Relaxed structures: P63/mmc Nb2AlC(0001) on Pm-3m KMgF3(100)

9 cells of Nb2AlC(0001) on 5 of KMgF3(100), with [1-100] along [011]; the film is strained by +4.2% and +0.2% in the plane and −1.9% along its normal. The learned potential PET-MAD placed the film on the substrate, for up to three pairs of terminations. DFT then relaxed up to 6 Å on each side of the interface, with the rest of the substrate held and the rest of the film rigid, and the same atoms of each slab alone.

The interface (18 Al, 18 C, 75 F, 25 K, 25 Mg and 36 Nb atoms), relaxed in r2SCAN+rVV10:
197
Lattice="3.95 3.95 0 -11.85 7.9 0 0 0 44.8" pbc="T T F"
F -1.979 1.975 6.526
F 1.971 1.975 6.526
F -5.929 5.925 6.526
F -1.979 5.925 6.526
F -5.929 9.875 6.526
K -3.951 3.949 6.601
K -0.001 3.949 6.601
K 3.949 3.949 6.601
K -7.901 7.899 6.601
K -3.951 7.899 6.601
Mg -1.978 1.975 8.505
F -0.002 1.975 8.52
Mg 1.972 1.975 8.505
F -1.976 3.95 8.521
F 1.974 3.95 8.521
F -7.902 5.925 8.52
Mg -5.928 5.925 8.505
F -3.952 5.925 8.52
Mg -1.978 5.925 8.505
F -0.002 5.925 8.52
F -9.876 7.9 8.521
F -5.926 7.9 8.521
F -1.976 7.9 8.521
F -7.902 9.875 8.52
Mg -5.928 9.875 8.505
F -1.977 1.975 10.498
F 1.973 1.975 10.498
K -3.953 3.946 10.509
K -0.003 3.946 10.509
K 3.947 3.946 10.509
F -5.927 5.925 10.498
F -1.977 5.925 10.498
K -7.903 7.896 10.509
K -3.953 7.896 10.509
F -5.927 9.875 10.498
Mg -1.975 1.975 12.483
F 0 1.975 12.483
Mg 1.975 1.975 12.483
F -5.925 3.95 12.483
F -1.975 3.95 12.483
F 1.975 3.95 12.483
F -7.9 5.925 12.483
Mg -5.925 5.925 12.483
F -3.95 5.925 12.483
Mg -1.975 5.925 12.483
F 0 5.925 12.483
F -9.875 7.9 12.483
F -5.925 7.9 12.483
F -7.9 9.875 12.483
Mg -5.925 9.875 12.483
K 0 0 14.458
F -1.975 1.975 14.458
F 1.975 1.975 14.458
K -3.95 3.95 14.458
K 0 3.95 14.458
F -5.925 5.925 14.458
F -1.975 5.925 14.458
K -7.9 7.9 14.458
K -3.95 7.9 14.458
F -5.925 9.875 14.458
Mg -1.975 1.975 16.433
F 0 1.975 16.433
Mg 1.975 1.975 16.433
F -5.925 3.95 16.433
F -1.975 3.95 16.433
F 1.975 3.95 16.433
F -7.9 5.925 16.433
Mg -5.925 5.925 16.433
F -3.95 5.925 16.433
Mg -1.975 5.925 16.433
F 0 5.925 16.433
F -9.875 7.9 16.433
F -5.925 7.9 16.433
F -7.9 9.875 16.433
Mg -5.925 9.875 16.433
K 0 0 18.408
F -1.975 1.975 18.408
F 1.975 1.975 18.408
K -3.95 3.95 18.408
K 0 3.95 18.408
F -5.925 5.925 18.408
F -1.975 5.925 18.408
K -7.9 7.9 18.408
K -3.95 7.9 18.408
F -5.925 9.875 18.408
F 0.014 1.962 20.34
F -1.98 3.956 20.338
Mg -1.963 1.981 20.382
F 1.98 3.943 20.417
F -5.928 3.957 20.418
F -7.896 5.923 20.425
Mg -5.923 5.935 20.4
F -3.965 5.941 20.355
Mg -1.989 5.925 20.387
F -0.002 5.927 20.417
F -9.862 7.885 20.381
F -5.931 7.909 20.412
Mg -9.873 9.86 20.393
F -7.896 9.872 20.421
Mg -5.922 9.876 20.405
F -1.827 2.078 22.335
K -3.942 3.943 22.347
K -0.005 3.942 22.313
K 3.921 3.957 22.384
F -2.131 5.877 22.358
F -5.894 5.986 22.413
K -7.9 7.907 22.404
K -3.922 7.895 22.404
F -9.9 9.75 22.385
F -5.909 9.89 22.429
F 0.006 5.883 23.954
F 1.85 3.965 24.085
Mg -2.01 1.967 24.301
F -5.695 3.917 24.31
Mg -1.92 5.91 24.325
Mg 1.955 2.013 24.354
Mg -5.9 5.912 24.383
Mg -5.926 9.886 24.4
F -7.947 10.16 24.436
F 0.011 1.822 24.497
F -2.034 3.954 24.473
F -7.839 5.618 24.462
F -3.959 6.148 24.537
F -9.595 7.87 24.538
F -6.228 7.955 24.493
Nb 0.126 1.845 26.89
Nb -2 3.979 26.888
Nb -7.356 5.351 26.929
Nb -4.215 6.192 26.912
Nb -9.501 7.538 26.925
Nb -6.382 8.327 26.921
Nb -8.571 10.587 26.949
Nb 1.046 4.874 26.994
Nb -1.141 7.113 26.968
C -1.587 2.253 28.137
C 1.498 3.106 28.098
C -3.741 4.47 28.078
C -0.716 5.331 28.094
C -5.978 6.609 28.121
C -2.915 7.534 28.058
C -11.229 7.989 28.073
C -8.15 8.827 28.059
C -5.129 9.711 28.115
Nb -3.339 2.708 29.327
Nb -0.268 3.568 29.336
Nb 2.82 4.444 29.327
Nb -5.534 4.877 29.31
Nb -2.464 5.761 29.305
Nb -7.736 7.079 29.323
Nb -4.656 7.949 29.323
Nb -9.925 9.269 29.303
Nb -6.86 10.148 29.307
Al 0.15 1.79 31.541
Al -2.045 3.984 31.541
Al 1.028 4.862 31.541
Al -7.311 5.301 31.541
Al -4.239 6.179 31.541
Al -1.167 7.057 31.541
Al -9.506 7.495 31.541
Al -6.433 8.373 31.541
Al -8.628 10.568 31.541
Nb -3.348 2.68 33.736
Nb -0.276 3.558 33.736
Nb 2.796 4.436 33.736
Nb -5.543 4.875 33.736
Nb -2.47 5.752 33.736
Nb -7.737 7.069 33.736
Nb -4.665 7.947 33.736
Nb -9.931 9.264 33.736
Nb -6.859 10.141 33.736
C -1.592 2.244 34.951
C 1.48 3.122 34.951
C -3.786 4.439 34.951
C -0.714 5.316 34.951
C -5.981 6.633 34.951
C -2.909 7.511 34.951
C -11.248 7.95 34.951
C -8.175 8.828 34.951
C -5.103 9.705 34.951
Nb 0.167 1.808 36.167
Nb -2.028 4.003 36.167
Nb 1.044 4.881 36.167
Nb -7.295 5.32 36.167
Nb -4.222 6.197 36.167
Nb -1.15 7.075 36.167
Nb -9.489 7.514 36.167
Nb -6.417 8.392 36.167
Nb -8.611 10.586 36.167
Al -3.326 2.697 38.345
Al -0.254 3.575 38.345
Al 2.819 4.452 38.345
Al -5.52 4.891 38.345
Al -2.448 5.769 38.345
Al -7.715 7.086 38.345
Al -4.642 7.963 38.345
Al -9.909 9.28 38.345
Al -6.837 10.158 38.345

The strained slab of P63/mmc Nb2AlC(0001) alone (18 Al, 18 C and 36 Nb atoms), relaxed in r2SCAN+rVV10:
72
Lattice="3.95 3.95 0 -11.85 7.9 0 0 0 25.6" pbc="T T F"
Nb 0.187 1.826 7.081
Nb -2.008 4.02 7.081
Nb 1.064 4.898 7.081
Nb -7.275 5.337 7.081
Nb -4.203 6.215 7.081
Nb -1.13 7.093 7.081
Nb -9.469 7.532 7.081
Nb -6.397 8.409 7.081
Nb -8.591 10.604 7.081
C -1.575 2.259 8.21
C 1.498 3.137 8.21
C -3.769 4.454 8.21
C -0.697 5.331 8.21
C -5.964 6.648 8.21
C -2.891 7.526 8.21
C -11.23 7.965 8.21
C -8.158 8.842 8.21
C -5.086 9.72 8.21
Nb -3.333 2.695 9.446
Nb -0.261 3.573 9.446
Nb 2.811 4.45 9.446
Nb -5.527 4.889 9.446
Nb -2.455 5.767 9.446
Nb -7.722 7.084 9.446
Nb -4.65 7.962 9.446
Nb -9.916 9.278 9.446
Nb -6.844 10.156 9.446
Al 0.159 1.797 11.677
Al -2.036 3.992 11.677
Al 1.037 4.87 11.677
Al -7.302 5.308 11.677
Al -4.23 6.186 11.677
Al -1.158 7.064 11.677
Al -9.497 7.503 11.677
Al -6.424 8.381 11.677
Al -8.619 10.575 11.677
Nb -3.339 2.687 13.873
Nb -0.267 3.565 13.873
Nb 2.805 4.443 13.873
Nb -5.534 4.882 13.873
Nb -2.461 5.76 13.873
Nb -7.728 7.076 13.873
Nb -4.656 7.954 13.873
Nb -9.922 9.271 13.873
Nb -6.85 10.149 13.873
C -1.583 2.252 15.087
C 1.489 3.129 15.087
C -3.777 4.446 15.087
C -0.705 5.324 15.087
C -5.972 6.64 15.087
C -2.9 7.518 15.087
C -11.239 7.957 15.087
C -8.166 8.835 15.087
C -5.094 9.713 15.087
Nb 0.176 1.816 16.303
Nb -2.019 4.01 16.303
Nb 1.053 4.888 16.303
Nb -7.285 5.327 16.303
Nb -4.213 6.205 16.303
Nb -1.141 7.082 16.303
Nb -9.48 7.521 16.303
Nb -6.408 8.399 16.303
Nb -8.602 10.594 16.303
Al -3.317 2.704 18.482
Al -0.244 3.582 18.482
Al 2.828 4.46 18.482
Al -5.511 4.899 18.482
Al -2.439 5.776 18.482
Al -7.706 7.093 18.482
Al -4.633 7.971 18.482
Al -9.9 9.287 18.482
Al -6.828 10.165 18.482

The interface (18 Al, 18 C, 75 F, 25 K, 25 Mg and 36 Nb atoms), relaxed in r2SCAN+rVV10:
197
Lattice="3.95 3.95 0 -11.85 7.9 0 0 0 44.8" pbc="T T F"
F -1.979 1.975 6.513
F 1.971 1.975 6.513
F -5.929 5.925 6.513
F -1.979 5.925 6.513
F -5.929 9.875 6.513
K -3.951 3.949 6.588
K -0.001 3.949 6.588
K 3.949 3.949 6.588
K -7.901 7.899 6.588
K -3.951 7.899 6.588
Mg -1.978 1.975 8.492
F -0.002 1.975 8.507
Mg 1.972 1.975 8.492
F -1.976 3.95 8.508
F 1.974 3.95 8.508
F -7.902 5.925 8.507
Mg -5.928 5.925 8.492
F -3.952 5.925 8.507
Mg -1.978 5.925 8.492
F -0.002 5.925 8.507
F -9.876 7.9 8.508
F -5.926 7.9 8.508
F -1.976 7.9 8.508
F -7.902 9.875 8.507
Mg -5.928 9.875 8.492
F -1.977 1.975 10.484
F 1.973 1.975 10.484
K -3.953 3.946 10.496
K -0.003 3.946 10.496
K 3.947 3.946 10.496
F -5.927 5.925 10.484
F -1.977 5.925 10.484
K -7.903 7.896 10.496
K -3.953 7.896 10.496
F -5.927 9.875 10.484
Mg -1.975 1.975 12.47
F 0 1.975 12.47
Mg 1.975 1.975 12.47
F -5.925 3.95 12.47
F -1.975 3.95 12.47
F 1.975 3.95 12.47
F -7.9 5.925 12.47
Mg -5.925 5.925 12.47
F -3.95 5.925 12.47
Mg -1.975 5.925 12.47
F 0 5.925 12.47
F -9.875 7.9 12.47
F -5.925 7.9 12.47
F -7.9 9.875 12.47
Mg -5.925 9.875 12.47
K 0 0 14.445
F -1.975 1.975 14.445
F 1.975 1.975 14.445
K -3.95 3.95 14.445
K 0 3.95 14.445
F -5.925 5.925 14.445
F -1.975 5.925 14.445
K -7.9 7.9 14.445
K -3.95 7.9 14.445
F -5.925 9.875 14.445
Mg -1.975 1.975 16.42
F 0 1.975 16.42
Mg 1.975 1.975 16.42
F -5.925 3.95 16.42
F -1.975 3.95 16.42
F 1.975 3.95 16.42
F -7.9 5.925 16.42
Mg -5.925 5.925 16.42
F -3.95 5.925 16.42
Mg -1.975 5.925 16.42
F 0 5.925 16.42
F -9.875 7.9 16.42
F -5.925 7.9 16.42
F -7.9 9.875 16.42
Mg -5.925 9.875 16.42
K 0 0 18.395
F -1.975 1.975 18.395
F 1.975 1.975 18.395
K -3.95 3.95 18.395
K 0 3.95 18.395
F -5.925 5.925 18.395
F -1.975 5.925 18.395
K -7.9 7.9 18.395
K -3.95 7.9 18.395
F -5.925 9.875 18.395
F -5.922 3.955 20.348
F -7.895 5.928 20.348
F -0.004 5.927 20.295
F -9.873 7.895 20.296
Mg -1.99 1.971 20.359
F -0.017 1.98 20.352
F 1.981 3.932 20.351
F -1.986 3.973 20.392
Mg -5.935 5.914 20.416
Mg -1.952 5.942 20.402
Mg -9.878 9.859 20.359
F -7.877 9.863 20.392
Mg -5.908 9.898 20.402
F -3.947 5.939 20.463
F -5.91 7.903 20.463
F -2.128 1.947 22.302
K 0.007 3.914 22.28
K -3.912 3.959 22.288
K 3.915 3.955 22.28
K -7.889 7.938 22.288
K -3.95 7.898 22.313
F -9.899 9.72 22.302
F -6.107 5.744 22.459
F -1.747 6.082 22.452
F -5.768 10.103 22.453
F -3.919 5.919 23.936
F -5.93 7.93 23.936
F -1.963 3.888 23.984
F -7.96 9.884 23.99
F 0.042 1.93 24.054
F 1.932 3.99 24.058
Mg -1.865 1.959 24.291
Mg 1.96 2.083 24.29
Mg -2.052 5.767 24.432
Mg -5.788 6.06 24.437
Mg -6.081 9.796 24.431
F 0.132 5.788 25.07
F -7.958 5.994 25.055
F -1.911 7.855 25.052
F -10.011 8.03 25.076
Al -5.76 3.884 26.969
Al 0.24 5.676 26.968
Al -7.957 6.102 26.971
Al -4.985 6.877 27.039
Al -10.129 8.15 26.972
Al -0.638 2.604 27.058
Al 2.602 3.332 27.059
Al -2.666 4.771 27.06
Al -7.096 9.181 27.065
Nb -4.021 3.463 29.131
Nb -8.396 7.836 29.135
Nb -1.842 1.253 29.178
Nb 1.246 2.117 29.174
Nb -0.934 4.32 29.216
Nb -6.225 5.633 29.184
Nb -3.145 6.524 29.2
Nb -5.334 8.714 29.198
Nb -7.538 10.924 29.216
C -0.075 0.831 30.403
C -2.263 3.019 30.399
C 0.824 3.879 30.404
C -4.447 5.209 30.398
C -1.378 6.095 30.397
C -9.712 6.529 30.398
C -6.647 7.408 30.398
C -3.576 8.28 30.402
C -8.837 9.592 30.399
Nb -0.491 2.576 31.622
Nb 2.571 3.463 31.623
Nb -5.757 3.902 31.61
Nb -2.693 4.771 31.626
Nb 0.382 5.66 31.617
Nb -7.952 6.096 31.612
Nb -4.881 6.973 31.625
Nb -10.145 8.287 31.617
Nb -7.084 9.162 31.625
Al -1.788 1.289 33.806
Al 1.284 2.167 33.806
Al -3.983 3.483 33.806
Al -0.911 4.361 33.806
Al -6.177 5.678 33.806
Al -3.105 6.556 33.806
Al -8.372 7.872 33.806
Al -5.299 8.75 33.806
Al -7.494 10.944 33.806
Nb -0.485 2.591 36.011
Nb 2.587 3.469 36.011
Nb -5.751 3.908 36.011
Nb -2.679 4.785 36.011
Nb 0.393 5.663 36.011
Nb -7.946 6.102 36.011
Nb -4.874 6.98 36.011
Nb -10.14 8.296 36.011
Nb -7.068 9.174 36.011
C -0.054 0.828 37.208
C -2.248 3.022 37.208
C 0.824 3.9 37.208
C -4.442 5.217 37.208
C -1.37 6.095 37.208
C -9.709 6.533 37.208
C -6.637 7.411 37.208
C -3.565 8.289 37.208
C -8.831 9.606 37.208
Nb -1.814 1.26 38.361
Nb 1.258 2.138 38.361
Nb -4.008 3.455 38.361
Nb -0.936 4.332 38.361
Nb -6.203 5.649 38.361
Nb -3.13 6.527 38.361
Nb -8.397 7.843 38.361
Nb -5.325 8.721 38.361
Nb -7.519 10.916 38.361

The strained slab of P63/mmc Nb2AlC(0001) alone (18 Al, 18 C and 36 Nb atoms), relaxed in r2SCAN+rVV10:
72
Lattice="3.95 3.95 0 -11.85 7.9 0 0 0 25.6" pbc="T T F"
Al -0.518 2.554 7.133
Al 2.554 3.432 7.133
Al -5.784 3.871 7.133
Al -2.712 4.749 7.133
Al 0.36 5.627 7.133
Al -7.979 6.066 7.133
Al -4.906 6.944 7.133
Al -10.172 8.26 7.133
Al -7.101 9.138 7.133
Nb -1.825 1.253 9.302
Nb 1.247 2.13 9.302
Nb -4.02 3.447 9.302
Nb -0.948 4.325 9.302
Nb -6.214 5.642 9.302
Nb -3.142 6.519 9.302
Nb -8.409 7.836 9.302
Nb -5.337 8.714 9.302
Nb -7.531 10.908 9.302
C -0.062 0.819 10.523
C -2.256 3.013 10.523
C 0.816 3.891 10.523
C -4.45 5.208 10.523
C -1.378 6.085 10.523
C -9.717 6.524 10.523
C -6.645 7.402 10.523
C -3.573 8.28 10.523
C -8.839 9.597 10.523
Nb -0.496 2.578 11.739
Nb 2.577 3.455 11.739
Nb -5.762 3.894 11.739
Nb -2.69 4.772 11.739
Nb 0.382 5.65 11.739
Nb -7.957 6.089 11.739
Nb -4.885 6.967 11.739
Nb -10.151 8.283 11.739
Nb -7.079 9.161 11.739
Al -1.796 1.28 13.926
Al 1.276 2.158 13.926
Al -3.99 3.474 13.926
Al -0.918 4.352 13.926
Al -6.185 5.669 13.926
Al -3.113 6.547 13.926
Al -8.379 7.863 13.926
Al -5.307 8.741 13.926
Al -7.502 10.936 13.926
Nb -0.493 2.582 16.132
Nb 2.58 3.46 16.132
Nb -5.759 3.899 16.132
Nb -2.687 4.777 16.132
Nb 0.385 5.654 16.132
Nb -7.954 6.093 16.132
Nb -4.881 6.971 16.132
Nb -10.148 8.288 16.132
Nb -7.076 9.165 16.132
C -0.061 0.819 17.328
C -2.256 3.013 17.328
C 0.816 3.891 17.328
C -4.45 5.208 17.328
C -1.378 6.086 17.328
C -9.717 6.524 17.328
C -6.645 7.402 17.328
C -3.572 8.28 17.328
C -8.839 9.597 17.328
Nb -1.821 1.251 18.481
Nb 1.251 2.129 18.481
Nb -4.016 3.446 18.481
Nb -0.944 4.324 18.481
Nb -6.21 5.64 18.481
Nb -3.138 6.518 18.481
Nb -8.405 7.835 18.481
Nb -5.333 8.712 18.481
Nb -7.527 10.907 18.481

The interface (18 Al, 18 C, 75 F, 25 K, 25 Mg and 36 Nb atoms), relaxed in r2SCAN+rVV10:
197
Lattice="3.95 3.95 0 -11.85 7.9 0 0 0 46.08" pbc="T T F"
F -0.003 1.976 7.044
F -1.984 3.95 7.044
F 1.966 3.95 7.044
F -7.903 5.926 7.044
F -3.953 5.926 7.044
F -0.003 5.926 7.044
F -9.884 7.899 7.044
F -5.934 7.899 7.044
F -1.984 7.899 7.044
F -7.903 9.876 7.044
Mg -1.979 1.976 7.153
Mg 1.971 1.976 7.153
Mg -5.929 5.926 7.153
Mg -1.979 5.926 7.153
Mg -5.929 9.876 7.153
K -3.953 3.949 9.038
K -0.003 3.949 9.038
K 3.947 3.949 9.038
K -7.903 7.899 9.038
K -3.953 7.899 9.038
F -1.976 1.975 9.092
F 1.974 1.975 9.092
F -5.926 5.925 9.092
F -1.976 5.925 9.092
F -5.926 9.875 9.092
Mg -1.974 1.976 11.073
F -0.002 1.974 11.065
Mg 1.976 1.976 11.073
F -1.979 3.95 11.066
F 1.971 3.95 11.066
F -7.902 5.925 11.065
Mg -5.924 5.926 11.073
F -3.952 5.925 11.065
Mg -1.974 5.926 11.073
F -0.002 5.925 11.065
F -9.879 7.901 11.066
F -5.929 7.901 11.066
F -1.979 7.9 11.066
F -7.902 9.874 11.065
Mg -5.924 9.876 11.073
K 0 0 13.054
F -1.975 1.975 13.054
F 1.975 1.975 13.054
K -3.95 3.95 13.054
K 0 3.95 13.054
F -5.925 5.925 13.054
F -1.975 5.925 13.054
K -7.9 7.9 13.054
K -3.95 7.9 13.054
F -5.925 9.875 13.054
Mg -1.975 1.975 15.029
F 0 1.975 15.029
Mg 1.975 1.975 15.029
F -5.925 3.95 15.029
F -1.975 3.95 15.029
F 1.975 3.95 15.029
F -7.9 5.925 15.029
Mg -5.925 5.925 15.029
F -3.95 5.925 15.029
Mg -1.975 5.925 15.029
F 0 5.925 15.029
F -9.875 7.9 15.029
F -5.925 7.9 15.029
F -7.9 9.875 15.029
Mg -5.925 9.875 15.029
K 0 0 17.004
F -1.975 1.975 17.004
F 1.975 1.975 17.004
K -3.95 3.95 17.004
K 0 3.95 17.004
F -5.925 5.925 17.004
F -1.975 5.925 17.004
K -7.9 7.9 17.004
K -3.95 7.9 17.004
F -5.925 9.875 17.004
Mg -1.975 1.975 18.979
F 0 1.975 18.979
Mg 1.975 1.975 18.979
F -5.925 3.95 18.979
F -1.975 3.95 18.979
F 1.975 3.95 18.979
F -7.9 5.925 18.979
Mg -5.925 5.925 18.979
F -3.95 5.925 18.979
Mg -1.975 5.925 18.979
F 0 5.925 18.979
F -9.875 7.9 18.979
F -5.925 7.9 18.979
F -7.9 9.875 18.979
Mg -5.925 9.875 18.979
K 3.948 3.948 20.939
F -1.992 1.99 20.968
F 1.973 1.973 20.956
K -3.951 3.949 20.956
K -0.006 3.954 20.954
F -5.934 5.932 20.974
F -1.966 5.913 20.978
K -7.896 7.893 20.952
K -3.949 7.897 20.953
F -5.912 9.859 20.964
F 0.007 1.977 22.891
F 1.967 3.937 22.892
F -3.952 5.923 22.906
F -9.872 7.906 22.892
F -1.976 7.898 22.905
F -7.912 9.866 22.893
Mg -5.933 9.877 22.949
Mg -1.971 1.965 22.957
Mg 1.972 1.971 22.951
F -1.974 3.955 22.974
F -7.894 5.926 22.96
Mg -5.916 5.912 22.985
Mg -1.988 5.934 22.991
F -0.009 5.92 22.972
F -5.931 7.889 22.96
K -7.901 11.841 24.713
K -3.94 3.936 24.772
K 0.029 3.914 24.79
K -7.926 7.918 24.788
K -3.972 7.918 24.765
F -1.889 1.879 24.916
F -6.003 9.943 24.904
F 1.962 1.97 25.002
F -5.816 5.808 25.019
F -2.102 6.048 25.021
Nb 1.937 1.979 27.729
Nb -5.565 5.525 27.74
Nb -2.421 6.333 27.744
Nb -1.155 1.143 27.839
Nb -6.804 10.744 27.849
Nb -3.292 3.305 27.917
Nb -0.241 4.199 27.945
Nb -7.695 7.705 27.947
Nb -4.641 8.603 27.913
C 3.251 3.297 28.936
C -5.104 3.748 28.931
C -4.197 6.791 28.931
C 0.203 2.404 28.983
C -2.014 4.643 29.023
C 1.077 5.5 29.039
C -7.252 5.929 29.022
C -9.49 8.148 28.988
C -6.394 9.02 29.04
Nb 0.626 0.671 30.201
Nb 1.519 3.719 30.218
Nb -3.783 5.073 30.196
Nb -0.711 5.947 30.235
Nb -5.945 7.232 30.234
Nb -2.87 8.112 30.196
Nb -8.174 9.462 30.221
Nb -1.569 2.856 30.254
Nb -9.035 6.374 30.256
Al -1.155 1.083 32.452
Al 1.917 1.96 32.452
Al -3.35 3.277 32.452
Al -0.278 4.155 32.452
Al -5.544 5.472 32.452
Al -2.472 6.349 32.452
Al -7.739 7.666 32.452
Al -4.666 8.544 32.452
Al -6.861 10.738 32.452
Nb 0.613 0.656 34.648
Nb -1.581 2.851 34.648
Nb 1.491 3.728 34.648
Nb -3.776 5.045 34.648
Nb -0.704 5.923 34.648
Nb -9.042 6.362 34.648
Nb -5.97 7.239 34.648
Nb -2.898 8.117 34.648
Nb -8.165 9.434 34.648
C 0.175 2.415 35.862
C 3.247 3.292 35.862
C -5.092 3.731 35.862
C -2.02 4.609 35.862
C 1.053 5.487 35.862
C -7.286 5.926 35.862
C -4.214 6.804 35.862
C -9.481 8.12 35.862
C -6.408 8.998 35.862
Nb -1.139 1.101 37.078
Nb 1.934 1.979 37.078
Nb -3.333 3.296 37.078
Nb -0.261 4.173 37.078
Nb -5.528 5.49 37.078
Nb -2.455 6.368 37.078
Nb -7.722 7.684 37.078
Nb -4.65 8.562 37.078
Nb -6.844 10.757 37.078
Al 0.636 0.673 39.256
Al -1.559 2.867 39.256
Al 1.513 3.745 39.256
Al -3.753 5.062 39.256
Al -0.681 5.94 39.256
Al -9.02 6.378 39.256
Al -5.948 7.256 39.256
Al -2.875 8.134 39.256
Al -8.142 9.451 39.256
